Relaxed point defects in MgCrO4 (Cmcm)

Each is one defect in a periodic cell, named by the atoms that it adds and removes. Nearby atoms may have rearranged, and its site needn't be the most stable one. Unless it was free, the lattice is the bulk crystal's, which may come from another functional.

Mn in place of one Mg atom (Cr16Mg15MnO64, charge +3, atomic moments summing to 3.8 μB), relaxed in r2SCAN:
96
Lattice="10.9696 0 0 5.4848 -8.3142 -6.3446 5.4848 8.3142 -6.3446" pbc="T T T"
O 12.245 -0.203 -11.277
O 20.668 -0.205 -11.275
Cr 13.699 -1.171 -11.181
Cr 19.213 -1.171 -11.18
O 15.07 -0.221 -11.133
O 17.843 -0.221 -11.134
O 13.65 -2.068 -9.857
O 19.261 -2.069 -9.857
O 10.97 2.037 -9.797
O 16.455 2.046 -9.798
Mg 10.97 -0.027 -9.528
Mg 16.455 0.002 -9.526
O 10.969 -2.049 -9.278
O 16.454 -2.038 -9.258
O 8.224 2.119 -9.244
O 13.718 2.12 -9.242
O 9.583 -3.927 -7.953
O 12.356 -3.927 -7.953
Cr 10.97 -2.975 -7.957
O 9.616 0.22 -7.961
O 12.325 0.22 -7.962
O 6.875 -3.918 -7.934
O 15.064 -3.919 -7.934
Cr 16.454 -2.968 -7.942
O 15.099 0.22 -7.945
O 17.811 0.221 -7.945
Cr 8.228 1.174 -7.941
Cr 13.713 1.174 -7.94
O 6.85 4.447 -7.896
O 9.581 4.375 -7.941
O 12.36 4.374 -7.941
O 15.091 4.448 -7.896
Cr 10.971 5.328 -7.936
Cr 16.455 5.398 -7.915
O 10.97 -2.039 -6.651
O 8.263 -6.189 -6.584
O 13.674 -6.189 -6.583
O 16.455 -2.037 -6.631
O 8.232 2.087 -6.618
O 13.708 2.086 -6.618
O 10.971 6.263 -6.625
O 16.457 6.45 -6.617
Mg 8.255 -4.115 -6.359
Mg 13.685 -4.115 -6.359
Mg 10.97 0.001 -6.348
Mg 16.455 0 -6.348
Mg 8.256 4.115 -6.336
Mg 13.686 4.115 -6.337
O 5.484 -6.45 -6.081
O 10.97 -6.263 -6.07
O 8.233 -2.087 -6.078
O 13.708 -2.087 -6.078
O 5.487 2.038 -6.065
O 8.266 6.189 -6.114
O 13.678 6.188 -6.113
O 10.971 2.04 -6.046
Cr 5.486 -5.398 -4.783
Cr 10.97 -5.329 -4.759
O 6.85 -4.448 -4.801
O 9.581 -4.374 -4.754
O 12.359 -4.375 -4.754
O 15.091 -4.447 -4.8
Cr 8.228 -1.174 -4.756
Cr 13.713 -1.174 -4.756
O 4.129 -0.221 -4.752
O 6.842 -0.221 -4.752
Cr 5.487 2.968 -4.754
O 6.877 3.919 -4.761
O 15.066 3.918 -4.761
O 9.616 -0.219 -4.736
O 12.324 -0.219 -4.736
Cr 10.971 2.976 -4.74
O 9.585 3.928 -4.743
O 12.358 3.927 -4.743
O 8.222 -2.119 -3.454
O 13.717 -2.119 -3.453
O 5.487 2.038 -3.438
O 10.971 2.049 -3.42
Mg 8.228 -4.157 -3.176
Mg 13.713 -4.157 -3.176
Mg 5.485 -0.003 -3.171
Mg 10.969 0.027 -3.17
Mg 8.228 4.158 -3.176
Mg 13.713 4.158 -3.176
O 5.486 -2.047 -2.897
O 10.971 -2.036 -2.901
O 2.679 2.07 -2.84
O 8.29 2.069 -2.839
O 4.098 0.221 -1.563
O 6.871 0.222 -1.563
Cr 2.728 1.172 -1.517
Cr 8.241 1.172 -1.516
O 1.273 0.206 -1.423
O 9.695 0.204 -1.421
Mg 5.485 0 -0.004
Mn 10.97 0 -0.005

Mn in place of one Mg atom (Cr16Mg15MnO64, charge +1, atomic moments summing to 3.9 μB), loosely relaxed in r2SCAN:
96
Lattice="10.9696 0 0 5.4848 -8.3142 -6.3446 5.4848 8.3142 -6.3446" pbc="T T T"
Cr 13.701 -1.173 -11.164
Cr 19.214 -1.172 -11.168
O 12.269 -0.209 -11.241
O 20.65 -0.21 -11.246
O 15.079 -0.225 -11.126
O 17.838 -0.223 -11.128
O 13.664 -2.082 -9.844
O 19.251 -2.08 -9.848
O 10.97 2.044 -9.81
O 16.455 2.041 -9.805
Mg 10.973 0.015 -9.524
Mg 16.456 0.004 -9.513
O 10.97 -2.029 -9.261
O 16.457 -2.042 -9.263
O 8.224 2.11 -9.246
O 13.716 2.109 -9.245
Cr 10.97 -2.97 -7.951
O 9.614 0.218 -7.954
O 12.327 0.218 -7.953
O 6.876 -3.921 -7.942
O 9.583 -3.921 -7.95
O 12.357 -3.922 -7.95
O 15.065 -3.92 -7.942
Cr 16.456 -2.974 -7.948
O 15.098 0.217 -7.941
O 17.812 0.219 -7.941
Cr 8.228 1.169 -7.94
Cr 13.714 1.168 -7.939
O 6.87 4.385 -7.923
O 9.586 4.381 -7.931
O 12.353 4.38 -7.932
O 15.069 4.386 -7.923
Cr 10.97 5.333 -7.928
Cr 16.455 5.328 -7.925
O 8.253 -6.189 -6.59
O 13.685 -6.189 -6.593
O 10.97 -2.043 -6.638
O 16.456 -2.043 -6.637
O 8.233 2.089 -6.62
O 13.709 2.089 -6.619
O 10.97 6.271 -6.616
O 16.455 6.284 -6.608
Mg 8.238 -4.117 -6.35
Mg 13.703 -4.118 -6.351
Mg 10.97 0 -6.348
Mg 16.455 0 -6.348
Mg 8.238 4.118 -6.346
Mg 13.703 4.118 -6.346
O 5.486 -6.283 -6.089
O 10.97 -6.272 -6.079
O 8.233 -2.088 -6.076
O 13.708 -2.089 -6.076
O 5.486 2.043 -6.06
O 10.971 2.044 -6.059
O 8.255 6.189 -6.104
O 13.688 6.19 -6.107
Cr 5.486 -5.328 -4.772
Cr 10.97 -5.333 -4.767
O 6.872 -4.386 -4.774
O 9.587 -4.38 -4.764
O 12.354 -4.381 -4.765
O 15.07 -4.385 -4.774
Cr 8.227 -1.168 -4.756
Cr 13.713 -1.169 -4.756
O 4.129 -0.219 -4.756
O 6.843 -0.217 -4.755
O 6.876 3.921 -4.754
O 15.065 3.921 -4.755
O 9.614 -0.218 -4.743
O 12.327 -0.218 -4.742
Cr 5.485 2.974 -4.749
Cr 10.97 2.971 -4.746
O 9.584 3.923 -4.747
O 12.358 3.922 -4.747
O 8.224 -2.109 -3.45
O 13.717 -2.11 -3.45
O 5.484 2.042 -3.434
O 10.971 2.03 -3.436
Mg 8.227 -4.157 -3.176
Mg 13.713 -4.157 -3.176
Mg 5.484 -0.004 -3.184
Mg 10.968 -0.014 -3.172
Mg 8.228 4.157 -3.176
Mg 13.713 4.157 -3.176
O 5.485 -2.041 -2.89
O 10.971 -2.044 -2.887
O 8.277 2.081 -2.853
O 2.691 2.081 -2.85
O 4.103 0.223 -1.569
O 6.862 0.225 -1.571
O 1.291 0.211 -1.452
O 9.672 0.209 -1.456
Cr 2.727 1.173 -1.53
Cr 8.239 1.173 -1.533
Mg 5.485 0 -0.004
Mn 10.97 0 -0.004

Mn in place of one Mg atom (Cr16Mg15MnO64, charge -1, atomic moments summing to 3.8 μB), loosely relaxed in r2SCAN:
96
Lattice="10.9696 0 0 5.4848 -8.3142 -6.3446 5.4848 8.3142 -6.3446" pbc="T T T"
Cr 13.725 -1.178 -11.095
Cr 19.187 -1.178 -11.095
O 9.609 -0.225 -11.099
O 12.335 -0.222 -11.099
O 15.107 -0.224 -11.101
O 17.806 -0.222 -11.101
O 13.713 -2.116 -9.786
O 19.196 -2.116 -9.785
O 10.968 2.045 -9.792
O 16.456 2.044 -9.795
Mg 10.972 0.011 -9.506
Mg 16.454 0.005 -9.511
O 10.97 -2.033 -9.246
O 16.457 -2.038 -9.242
O 8.224 2.118 -9.242
O 13.717 2.12 -9.241
O 6.872 -3.933 -7.935
O 9.583 -3.929 -7.938
O 12.354 -3.931 -7.939
O 15.067 -3.932 -7.934
Cr 10.97 -2.977 -7.938
Cr 16.455 -2.98 -7.934
O 9.611 0.226 -7.931
O 12.325 0.227 -7.933
O 15.101 0.224 -7.93
O 17.81 0.228 -7.929
Cr 8.226 1.179 -7.931
Cr 13.714 1.178 -7.93
O 6.874 4.388 -7.927
O 9.582 4.381 -7.935
O 12.357 4.381 -7.934
O 15.065 4.392 -7.928
Cr 10.97 5.333 -7.933
Cr 16.456 5.334 -7.933
O 8.236 -6.195 -6.633
O 13.704 -6.196 -6.633
O 10.968 -2.041 -6.626
O 16.456 -2.042 -6.624
O 8.226 2.118 -6.621
O 13.713 2.12 -6.619
O 10.97 6.275 -6.624
O 16.454 6.291 -6.622
Mg 13.709 -4.157 -6.351
Mg 8.23 -4.158 -6.35
Mg 10.972 0.001 -6.349
Mg 16.453 0 -6.348
Mg 8.233 4.159 -6.347
Mg 13.709 4.156 -6.346
O 5.486 -6.291 -6.076
O 10.971 -6.274 -6.072
O 8.228 -2.119 -6.077
O 13.713 -2.119 -6.077
O 5.487 2.042 -6.071
O 10.969 2.042 -6.071
O 8.236 6.197 -6.064
O 13.706 6.195 -6.062
Cr 5.485 -5.333 -4.765
Cr 10.971 -5.333 -4.762
O 6.875 -4.39 -4.769
O 9.584 -4.38 -4.763
O 12.358 -4.382 -4.762
O 15.065 -4.39 -4.769
Cr 8.227 -1.179 -4.767
Cr 13.714 -1.179 -4.766
O 4.132 -0.226 -4.767
O 6.842 -0.225 -4.767
O 9.615 -0.228 -4.766
O 12.328 -0.225 -4.765
Cr 5.487 2.981 -4.761
Cr 10.97 2.978 -4.759
O 6.874 3.932 -4.762
O 9.584 3.932 -4.758
O 12.357 3.93 -4.758
O 15.07 3.934 -4.76
O 8.224 -2.119 -3.457
O 13.716 -2.118 -3.455
O 5.486 2.038 -3.454
O 10.969 2.033 -3.452
Mg 8.227 -4.158 -3.176
Mg 13.713 -4.156 -3.176
Mg 5.485 -0.006 -3.186
Mg 10.971 -0.009 -3.191
Mg 8.229 4.157 -3.175
Mg 13.712 4.157 -3.176
O 5.487 -2.043 -2.902
O 10.97 -2.044 -2.906
O 2.746 2.116 -2.911
O 8.227 2.115 -2.911
O 4.137 0.222 -1.594
O 6.834 0.224 -1.596
O 9.606 0.222 -1.599
O 12.332 0.226 -1.597
Cr 2.756 1.178 -1.601
Cr 8.216 1.178 -1.601
Mg 5.486 0 -0.003
Mn 10.971 0 -0.004

Mn in place of one Mg atom (Cr16Mg15MnO64, atomic moments summing to 4.8 μB), relaxed in r2SCAN:
96
Lattice="10.9696 0 0 5.4848 -8.3142 -6.3446 5.4848 8.3142 -6.3446" pbc="T T T"
Cr 13.724 -1.177 -11.099
Cr 19.188 -1.177 -11.1
O 9.611 -0.224 -11.104
O 12.333 -0.223 -11.102
O 15.107 -0.224 -11.103
O 17.807 -0.223 -11.103
O 13.713 -2.113 -9.789
O 19.198 -2.113 -9.79
O 10.969 2.047 -9.791
O 16.456 2.048 -9.793
Mg 10.97 0.009 -9.511
Mg 16.456 0.004 -9.515
O 10.97 -2.037 -9.244
O 16.456 -2.042 -9.243
O 8.224 2.114 -9.24
O 13.717 2.112 -9.239
O 6.871 -3.93 -7.935
O 9.585 -3.927 -7.937
O 12.354 -3.928 -7.937
O 15.07 -3.929 -7.935
Cr 10.97 -2.977 -7.937
Cr 16.455 -2.979 -7.934
O 9.611 0.228 -7.932
O 12.328 0.228 -7.932
O 15.099 0.226 -7.93
O 17.81 0.229 -7.93
Cr 8.226 1.179 -7.93
Cr 13.714 1.176 -7.929
O 6.873 4.389 -7.93
O 9.584 4.382 -7.935
O 12.355 4.38 -7.936
O 15.066 4.39 -7.93
Cr 10.97 5.331 -7.937
Cr 16.455 5.334 -7.933
O 8.236 -6.198 -6.63
O 13.705 -6.197 -6.631
O 10.97 -2.043 -6.625
O 16.455 -2.044 -6.623
O 8.227 2.114 -6.62
O 13.713 2.113 -6.621
O 10.971 6.267 -6.627
O 16.456 6.288 -6.622
Mg 13.709 -4.159 -6.35
Mg 8.231 -4.159 -6.35
Mg 10.97 0 -6.348
Mg 16.455 0 -6.348
Mg 8.231 4.16 -6.347
Mg 13.71 4.159 -6.347
O 5.485 -6.288 -6.075
O 10.971 -6.267 -6.069
O 8.228 -2.114 -6.076
O 13.713 -2.114 -6.076
O 5.485 2.044 -6.073
O 10.97 2.044 -6.071
O 8.237 6.198 -6.066
O 13.705 6.198 -6.067
Cr 5.485 -5.334 -4.764
Cr 10.971 -5.331 -4.76
O 6.874 -4.39 -4.767
O 9.585 -4.381 -4.761
O 12.356 -4.381 -4.761
O 15.067 -4.389 -4.768
Cr 8.227 -1.178 -4.766
Cr 13.714 -1.177 -4.767
O 4.13 -0.228 -4.766
O 6.842 -0.227 -4.766
O 9.612 -0.228 -4.764
O 12.329 -0.227 -4.765
Cr 5.485 2.979 -4.762
Cr 10.97 2.977 -4.759
O 6.871 3.929 -4.762
O 9.585 3.929 -4.76
O 12.355 3.927 -4.76
O 15.07 3.93 -4.762
O 8.223 -2.113 -3.456
O 13.717 -2.112 -3.456
O 5.485 2.042 -3.453
O 10.97 2.037 -3.452
Mg 8.228 -4.157 -3.176
Mg 13.713 -4.156 -3.176
Mg 5.485 -0.004 -3.181
Mg 10.97 -0.009 -3.186
Mg 8.228 4.157 -3.176
Mg 13.712 4.157 -3.176
O 5.486 -2.048 -2.903
O 10.971 -2.047 -2.906
O 2.743 2.112 -2.907
O 8.229 2.113 -2.908
O 4.135 0.223 -1.594
O 6.835 0.225 -1.595
O 9.609 0.223 -1.594
O 12.33 0.224 -1.593
Cr 2.754 1.176 -1.597
Cr 8.218 1.177 -1.598
Mg 5.486 0 -0.004
Mn 10.971 0 -0.003

Mn in place of one Mg atom (Cr16Mg15MnO64, charge +2, atomic moments summing to 2.9 μB), relaxed in r2SCAN:
96
Lattice="10.9696 0 0 5.4848 -8.3142 -6.3446 5.4848 8.3142 -6.3446" pbc="T T T"
O 12.246 -0.2 -11.275
O 20.668 -0.203 -11.272
Cr 13.699 -1.168 -11.176
Cr 19.213 -1.169 -11.175
O 15.071 -0.221 -11.131
O 17.843 -0.219 -11.131
O 13.651 -2.063 -9.852
O 19.26 -2.064 -9.852
O 10.971 2.039 -9.802
O 16.456 2.048 -9.803
Mg 10.971 -0.024 -9.508
Mg 16.456 0.006 -9.505
O 10.971 -2.049 -9.286
O 16.457 -2.041 -9.263
O 8.222 2.121 -9.243
O 13.72 2.122 -9.241
O 9.584 -3.93 -7.96
O 12.356 -3.931 -7.96
Cr 10.971 -2.979 -7.967
O 9.614 0.22 -7.96
O 12.326 0.221 -7.96
O 6.876 -3.925 -7.939
O 15.065 -3.923 -7.94
Cr 16.456 -2.974 -7.948
O 15.095 0.22 -7.943
O 17.814 0.221 -7.943
Cr 8.227 1.171 -7.94
Cr 13.714 1.17 -7.939
O 6.848 4.447 -7.891
O 9.581 4.377 -7.935
O 12.358 4.376 -7.936
O 15.09 4.449 -7.889
Cr 10.97 5.328 -7.931
Cr 16.455 5.396 -7.909
O 10.971 -2.044 -6.66
O 8.264 -6.187 -6.59
O 13.675 -6.187 -6.59
O 16.456 -2.044 -6.638
O 8.231 2.086 -6.616
O 13.709 2.085 -6.615
O 10.97 6.268 -6.62
O 16.457 6.452 -6.612
Mg 8.258 -4.103 -6.368
Mg 13.684 -4.103 -6.368
Mg 10.97 0 -6.349
Mg 16.455 0 -6.348
Mg 8.257 4.103 -6.328
Mg 13.683 4.103 -6.328
O 5.484 -6.451 -6.085
O 10.97 -6.268 -6.075
O 8.232 -2.086 -6.081
O 13.71 -2.085 -6.081
O 5.486 2.044 -6.059
O 8.265 6.188 -6.106
O 13.678 6.187 -6.106
O 10.97 2.045 -6.038
Cr 5.486 -5.396 -4.788
Cr 10.971 -5.328 -4.765
O 6.85 -4.449 -4.807
O 9.582 -4.376 -4.76
O 12.36 -4.377 -4.761
O 15.092 -4.447 -4.806
Cr 8.227 -1.17 -4.757
Cr 13.714 -1.17 -4.757
O 4.126 -0.221 -4.754
O 6.846 -0.22 -4.754
O 6.876 3.923 -4.756
O 15.065 3.925 -4.757
O 9.615 -0.221 -4.738
O 12.327 -0.22 -4.737
Cr 5.485 2.974 -4.748
Cr 10.97 2.979 -4.731
O 9.585 3.931 -4.736
O 12.356 3.93 -4.736
O 8.221 -2.121 -3.455
O 13.719 -2.122 -3.455
O 5.484 2.04 -3.433
O 10.97 2.049 -3.412
Mg 8.228 -4.157 -3.176
Mg 13.713 -4.157 -3.176
Mg 5.485 -0.006 -3.192
Mg 10.969 0.024 -3.19
Mg 8.228 4.157 -3.176
Mg 13.713 4.157 -3.176
O 5.485 -2.048 -2.893
O 10.97 -2.039 -2.895
O 2.681 2.065 -2.844
O 8.289 2.065 -2.844
O 4.098 0.219 -1.565
O 6.869 0.221 -1.565
Cr 2.729 1.17 -1.521
Cr 8.24 1.169 -1.52
O 1.273 0.204 -1.425
O 9.694 0.201 -1.423
Mg 5.485 0 -0.003
Mn 10.97 0 -0.005
